Relaxed structures: Ba2IrO6

In Ba2IrO6, every O atom was replaced by C, N or S. Each began in the structure of Ba2IrO6, and the atoms and the lattice relaxed within its symmetry.

Ba2IrO6 (Fm-3m), relaxed in PBEsol (VASP):
{"group": "Fm-3m", "cell": {"a": 8.079}, "sites": [["Ba", "8c", 0.25, 0.25, 0.25], ["Ir", "4a", 0, 0, 0], ["O", "24e", 0, 0, 0.2325]]}

Ba2IrO6 (Fm-3m), relaxed in MS-PBEl (VASP):
{"group": "Fm-3m", "cell": {"a": 8.274}, "sites": [["Ba", "8c", 0.25, 0.25, 0.25], ["Ir", "4a", 0, 0, 0], ["O", "24e", 0, 0, 0.2274]]}

Ba2IrO6 (Fm-3m), relaxed in HSE06 (our DFT code):
{"group": "Fm-3m", "cell": {"a": 8.183}, "sites": [["Ba", "8c", 0.25, 0.25, 0.25], ["Ir", "4a", 0, 0, 0], ["O", "24e", 0, 0, 0.2255]]}

Ba2IrC6 (Fm-3m), unstable to distortion according to a learned potential, relaxed in PBEsol (VASP):
{"group": "Fm-3m", "cell": {"a": 7.712}, "sites": [["Ba", "8c", 0.25, 0.25, 0.25], ["C", "24e", 0, 0, 0.3442], ["Ir", "4a", 0, 0, 0]]}

Ba2IrC6 (Fm-3m), unstable to distortion according to a learned potential, relaxed in MS-PBEl (VASP):
{"group": "Fm-3m", "cell": {"a": 7.9}, "sites": [["Ba", "8c", 0.25, 0.25, 0.25], ["C", "24e", 0, 0, 0.3481], ["Ir", "4a", 0, 0, 0]]}

Ba2IrC6 (Fm-3m), unstable to distortion according to a learned potential, relaxed in HSE06 (our DFT code):
{"group": "Fm-3m", "cell": {"a": 7.877}, "sites": [["Ba", "8c", 0.25, 0.25, 0.25], ["C", "24e", 0, 0, 0.351], ["Ir", "4a", 0, 0, 0]]}

Ba2IrN6 (Fm-3m), unstable to distortion according to a learned potential, relaxed in PBEsol (VASP):
{"group": "Fm-3m", "cell": {"a": 7.983}, "sites": [["Ba", "8c", 0.25, 0.25, 0.25], ["Ir", "4a", 0, 0, 0], ["N", "24e", 0, 0, 0.245]]}

Ba2IrN6 (Fm-3m), unstable to distortion according to a learned potential, relaxed in MS-PBEl (VASP):
{"group": "Fm-3m", "cell": {"a": 8.213}, "sites": [["Ba", "8c", 0.25, 0.25, 0.25], ["Ir", "4a", 0, 0, 0], ["N", "24e", 0, 0, 0.2373]]}

Ba2IrN6 (Fm-3m), unstable to distortion according to a learned potential, relaxed in HSE06 (our DFT code):
{"group": "Fm-3m", "cell": {"a": 8.142}, "sites": [["Ba", "8c", 0.25, 0.25, 0.25], ["Ir", "4a", 0, 0, 0], ["N", "24e", 0, 0, 0.2357]]}

Ba2IrS6 (Fm-3m), unstable to distortion according to a learned potential, relaxed in r2SCAN (our DFT code):
{"group": "Fm-3m", "cell": {"a": 9.34}, "sites": [["Ba", "8c", 0.25, 0.25, 0.25], ["Ir", "4a", 0, 0, 0], ["S", "24e", 0, 0, 0.2532]]}

Ba2IrS6 (Fm-3m), unstable to distortion according to a learned potential, relaxed in PBEsol (VASP):
{"group": "Fm-3m", "cell": {"a": 9.139}, "sites": [["Ba", "8c", 0.25, 0.25, 0.25], ["Ir", "4a", 0, 0, 0], ["S", "24e", 0, 0, 0.258]]}

Ba2IrS6 (Fm-3m), unstable to distortion according to a learned potential, relaxed in MS-PBEl (VASP):
{"group": "Fm-3m", "cell": {"a": 9.398}, "sites": [["Ba", "8c", 0.25, 0.25, 0.25], ["Ir", "4a", 0, 0, 0], ["S", "24e", 0, 0, 0.2514]]}

Ba2IrS6 (Fm-3m), unstable to distortion according to a learned potential, relaxed in HSE06 (our DFT code):
{"group": "Fm-3m", "cell": {"a": 9.248}, "sites": [["Ba", "8c", 0.25, 0.25, 0.25], ["Ir", "4a", 0, 0, 0], ["S", "24e", 0, 0, 0.2548]]}

Ba2IrN6 (Fm-3m), held on the lattice of Ba2IrO6, relaxed in r2SCAN (our DFT code) (doubtful):
{"group": "Fm-3m", "cell": {"a": 8.171}, "sites": [["Ba", "8c", 0.25, 0.25, 0.25], ["Ir", "4a", 0, 0, 0], ["N", "24e", 0, 0, 0.237]]}

Ba2IrN6 (Fm-3m), held on the lattice of Ba2IrO6, relaxed in PBEsol (VASP):
{"group": "Fm-3m", "cell": {"a": 8.079}, "sites": [["Ba", "8c", 0.25, 0.25, 0.25], ["Ir", "4a", 0, 0, 0], ["N", "24e", 0, 0, 0.2419]]}

Ba2IrN6 (Fm-3m), held on the lattice of Ba2IrO6, relaxed in MS-PBEl (VASP):
{"group": "Fm-3m", "cell": {"a": 8.274}, "sites": [["Ba", "8c", 0.25, 0.25, 0.25], ["Ir", "4a", 0, 0, 0], ["N", "24e", 0, 0, 0.2353]]}

Ba2IrN6 (Fm-3m), held on the lattice of Ba2IrO6, relaxed in HSE06 (our DFT code):
{"group": "Fm-3m", "cell": {"a": 8.183}, "sites": [["Ba", "8c", 0.25, 0.25, 0.25], ["Ir", "4a", 0, 0, 0], ["N", "24e", 0, 0, 0.2339]]}
